Relaxed structures: P63/mmc Dy(10-10) on Fm-3m CaS(100)

5 cells of Dy(10-10) on 6 of CaS(100), with [2-423] along [01-3]; the film is strained by −0.7% and −3.1% in the plane and +1.1% along its normal. The learned potential PET-MAD placed the film on the substrate, for up to three pairs of terminations. DFT then relaxed up to 6 Å on each side of the interface, with the rest of the substrate held and the rest of the film rigid, and the same atoms of each slab alone.

The interface (Ca42Dy40S42), relaxed in r2SCAN+rVV10:
124
Lattice="4.0193 8.0386 0 -8.0386 8.0386 0 0 0 44.8" pbc="T T F"
S -2.006 2.008 7.217
S -6.026 6.027 7.217
S -2.006 6.027 7.217
S 2.013 6.027 7.217
S -6.026 10.046 7.217
S -2.006 10.046 7.217
Ca -4.016 4.017 7.298
Ca 0.003 4.017 7.298
Ca -8.035 8.036 7.298
Ca -4.016 8.036 7.298
Ca 0.003 8.036 7.298
Ca -4.016 12.055 7.298
S 0 -0.001 10.091
Ca -2.007 2.009 10.057
S -4.019 4.019 10.091
S 0 4.019 10.091
Ca -6.027 6.028 10.057
Ca -2.007 6.028 10.057
Ca 2.012 6.028 10.057
S -4.019 8.038 10.091
S 0 8.038 10.091
Ca -6.027 10.047 10.057
Ca -2.007 10.047 10.057
S -4.019 12.057 10.091
Ca 0 0 12.914
S -2.01 2.01 12.914
Ca -4.019 4.019 12.914
Ca 0 4.019 12.914
S -6.029 6.029 12.914
S -2.01 6.029 12.914
S 2.01 6.029 12.914
Ca -4.019 8.039 12.914
Ca 0 8.039 12.914
S -6.029 10.048 12.914
S -2.01 10.048 12.914
Ca -4.019 12.058 12.914
S 0 0 15.756
Ca -2.01 2.01 15.756
S -4.019 4.019 15.756
S 0 4.019 15.756
Ca -6.029 6.029 15.756
Ca -2.01 6.029 15.756
Ca 2.01 6.029 15.756
S -4.019 8.039 15.756
S 0 8.039 15.756
Ca -6.029 10.048 15.756
Ca -2.01 10.048 15.756
S -4.019 12.058 15.756
Ca 0 0 18.598
S -2.01 2.01 18.598
Ca -4.019 4.019 18.598
Ca 0 4.019 18.598
S -6.029 6.029 18.598
S -2.01 6.029 18.598
S 2.01 6.029 18.598
Ca -4.019 8.039 18.598
Ca 0 8.039 18.598
S -6.029 10.048 18.598
S -2.01 10.048 18.598
Ca -4.019 12.058 18.598
Ca -1.958 1.989 21.445
Ca -5.978 6.016 21.422
Ca -2.025 6.032 21.425
Ca 1.967 6.052 21.428
S -8.008 8.03 21.445
S -0.022 8.092 21.372
S 0.04 12.003 21.422
S -4.044 12.084 21.417
S -0.015 4.008 21.501
S -4.032 8.066 21.479
Ca -6.04 10.064 21.485
Ca -2.051 10.072 21.456
Ca -0.127 8.113 24.076
Ca -3.876 3.896 24.201
S -2.04 6.06 24.206
S 1.903 6.187 24.208
Ca -4.082 12.221 24.157
S -1.897 13.932 24.209
Ca -3.912 15.909 24.234
Ca 0.003 4.109 24.449
Ca -4.068 8.071 24.399
S -2.072 10.136 24.401
S -6.051 10.121 24.491
S 2.114 9.86 24.713
Dy 1.384 7.506 26.852
Dy -1.544 13.1 26.894
Dy -2.107 6.191 26.966
Dy 0.227 1.533 27.091
Dy -4.804 10.901 27.089
Dy -1.716 9.587 27.317
Dy -2.708 2.967 27.741
Dy -4.861 7.946 28.221
Dy -4.146 14.306 28.196
Dy 0.611 4.562 28.265
Dy -0.59 7.2 29.906
Dy -2.942 11.758 29.93
Dy -3.762 5.381 30.007
Dy 2.59 8.744 29.98
Dy -6.228 10.248 30.157
Dy -0.175 10.291 31.048
Dy -1.007 3.897 31.077
Dy 2.239 5.469 31.092
Dy -6.587 7.005 31.089
Dy -3.367 8.639 31.094
Dy 0.23 1.435 33.194
Dy -2.182 6.258 33.194
Dy 1.033 7.866 33.194
Dy -4.594 11.081 33.194
Dy -1.378 12.689 33.194
Dy -2.585 3.043 34.303
Dy 0.631 4.651 34.303
Dy -4.996 7.866 34.303
Dy -1.781 9.474 34.303
Dy -4.192 14.297 34.303
Dy -3.797 5.447 36.279
Dy -0.582 7.055 36.279
Dy 2.634 8.663 36.279
Dy -6.209 10.27 36.279
Dy -2.994 11.878 36.279
Dy -0.983 3.842 37.439
Dy 2.232 5.45 37.439
Dy -6.61 7.058 37.439
Dy -3.395 8.665 37.439
Dy -0.179 10.273 37.439

The strained slab of P63/mmc Dy(10-10) alone (Dy40), relaxed in r2SCAN+rVV10:
40
Lattice="4.0193 8.0386 0 -8.0386 8.0386 0 0 0 24" pbc="T T F"
Dy 0.227 1.455 6.791
Dy -2.183 6.275 6.791
Dy 1.032 7.884 6.791
Dy -4.596 11.102 6.791
Dy -1.38 12.708 6.791
Dy -2.586 3.061 7.963
Dy 0.629 4.669 7.964
Dy -4.997 7.885 7.962
Dy -1.783 9.492 7.962
Dy -4.193 14.316 7.963
Dy -3.791 5.473 9.836
Dy -0.576 7.082 9.836
Dy 2.64 8.688 9.837
Dy -6.203 10.296 9.837
Dy -2.988 11.904 9.836
Dy -0.978 3.866 10.944
Dy 2.237 5.473 10.944
Dy -6.605 7.08 10.944
Dy -3.39 8.688 10.944
Dy -0.175 10.297 10.944
Dy 0.23 1.455 13.082
Dy -2.182 6.278 13.082
Dy 1.034 7.886 13.082
Dy -4.593 11.101 13.082
Dy -1.378 12.709 13.082
Dy -2.584 3.063 14.191
Dy 0.631 4.671 14.191
Dy -4.996 7.887 14.191
Dy -1.78 9.494 14.191
Dy -4.192 14.317 14.191
Dy -3.797 5.467 16.166
Dy -0.582 7.075 16.166
Dy 2.634 8.683 16.166
Dy -6.209 10.291 16.166
Dy -2.993 11.898 16.166
Dy -0.983 3.862 17.326
Dy 2.233 5.47 17.326
Dy -6.61 7.078 17.326
Dy -3.394 8.685 17.326
Dy -0.179 10.293 17.326
